Relaxed structures: Bi2Te3 on In2Se3-tet

In the stack, the two sheets are strained by up to about 3% to share a cell.

The stack (Bi14In18Se27Te21), relaxed in r2SCAN+rVV10:
80
Lattice="11.834 0 0 -5.917 10.2486 0 0 0 31.8837" pbc="T T F"
Se 3.944 0.001 6.94
Se 7.889 0 6.94
Se 1.974 3.416 6.939
Se 5.918 3.417 6.941
Se 9.861 3.415 6.939
Se -0.001 6.833 6.94
Se 3.946 6.833 6.939
Se 7.888 6.832 6.939
Se -5.917 10.247 6.937
In 1.971 1.138 8.294
In 5.917 1.14 8.294
In 9.863 1.138 8.294
In 0 4.554 8.292
In 3.946 4.555 8.293
In 7.889 4.555 8.294
In -1.973 7.972 8.293
In 1.973 7.971 8.293
In 5.917 7.971 8.294
Se 0.005 2.275 10.003
Se 3.947 2.276 10.009
Se 7.889 2.278 10.011
Se -1.975 5.69 9.996
Se 1.975 5.696 9.994
Se 5.915 5.694 10.01
Se -3.946 9.107 10.01
Se -0.002 9.112 10.001
Se 3.945 9.115 10.008
In 0.008 2.271 12.513
In 3.954 2.275 12.52
In 7.886 2.278 12.522
In -1.982 5.686 12.501
In 1.979 5.697 12.499
In 5.914 5.691 12.522
In -3.947 9.107 12.522
In -0.004 9.119 12.508
In 3.945 9.12 12.519
Se 0.003 0.001 13.825
Se 7.88 0 13.817
Se -1.96 3.41 13.802
Se 1.983 3.427 13.797
Se 5.919 3.418 13.829
Se -0.007 6.828 13.769
Se 3.938 6.844 13.806
Se 7.89 6.821 13.813
Se -1.977 10.244 13.818
Te 5.39 1.148 17.382
Te 1.14 2.594 17.403
Te 8.746 4.088 17.397
Te 4.539 5.523 17.393
Te 0.322 7.008 17.43
Te -3.917 8.479 17.387
Te 3.702 9.929 17.386
Bi 0.309 0.168 19.071
Bi 7.914 1.632 19.068
Bi 3.697 3.098 19.072
Bi -0.539 4.556 19.086
Bi 7.072 6.025 19.071
Bi 2.852 7.493 19.081
Bi -1.385 8.963 19.077
Te 2.847 0.657 21.109
Te 10.452 2.124 21.105
Te 6.226 3.586 21.095
Te 2 5.048 21.096
Te -2.226 6.516 21.101
Te 5.381 7.978 21.116
Te 1.159 9.444 21.097
Bi 5.379 1.147 23.146
Bi 1.156 2.606 23.143
Bi 8.765 4.071 23.146
Bi 4.539 5.544 23.143
Bi 0.308 7.004 23.145
Bi -3.921 8.468 23.14
Bi 3.694 9.928 23.142
Te 0.31 0.17 24.817
Te 7.918 1.636 24.815
Te 3.691 3.097 24.814
Te -0.536 4.563 24.814
Te 7.07 6.026 24.815
Te 2.845 7.49 24.816
Te -1.379 8.954 24.814
